Relaxed structures: Fm-3m LiI(100) on P4/nmm NaMgAs(001)

1 cell of LiI(100) on 1 of NaMgAs(001), with [01-1] along [100]; the film is strained by +3.4% and +3.4% in the plane and −2.0% along its normal. The learned potential PET-MAD placed the film on the substrate, for up to three pairs of terminations. DFT then relaxed up to 6 Å on each side of the interface, with the rest of the substrate held and the rest of the film rigid, and the same atoms of each slab alone.

The interface (6 As, 7 I, 7 Li, 6 Mg and 6 Na atoms), relaxed in r2SCAN+rVV10:
32
Lattice="4.3654 0 0 0 4.3654 0 0 0 53.76" pbc="T T F"
Na 4.359 2.186 7.158
As 2.172 0.003 8.079
Mg 2.173 2.184 9.638
Mg 4.353 4.365 9.637
As 4.358 2.185 11.166
Na 2.183 0 12.181
Na 0 2.183 14.09
As 2.183 0 15.135
Mg 0 0 16.677
Mg 2.183 2.183 16.677
As 0 2.183 18.22
Na 2.183 0 19.265
Na 0 2.183 21.174
As 2.181 4.362 22.222
Mg 2.181 2.179 23.771
Mg 4.364 4.363 23.77
As 4.363 2.18 25.355
Na 2.185 4.356 26.195
Li 4.361 2.18 28.8
I 2.172 0.006 29.128
Li 2.172 0.031 32.048
I 4.355 2.19 31.967
I 2.171 0.007 34.917
Li 4.354 2.19 34.917
Li 2.171 0.007 37.843
I 4.354 2.19 37.843
I 2.171 0.007 40.769
Li 4.354 2.19 40.769
I 4.354 2.187 43.634
Li 2.189 0.018 43.746
Li 4.36 2.195 46.399
I 2.177 0.004 46.633

The strained slab of Fm-3m LiI(100) alone (7 I and 7 Li atoms), relaxed in r2SCAN+rVV10:
14
Lattice="4.3654 0 0 0 4.3654 0 0 0 30.72" pbc="T T F"
I 2.179 4.363 6.564
Li 4.149 2.196 6.811
Li 2.164 0.001 9.463
I 4.36 2.189 9.574
I 2.169 0.005 12.439
Li 4.352 2.187 12.439
Li 2.169 0.005 15.366
I 4.352 2.187 15.366
I 2.169 0.005 18.292
Li 4.352 2.187 18.292
I 4.351 2.184 21.156
Li 2.187 0.016 21.269
Li 4.358 2.193 23.922
I 2.175 0.001 24.156
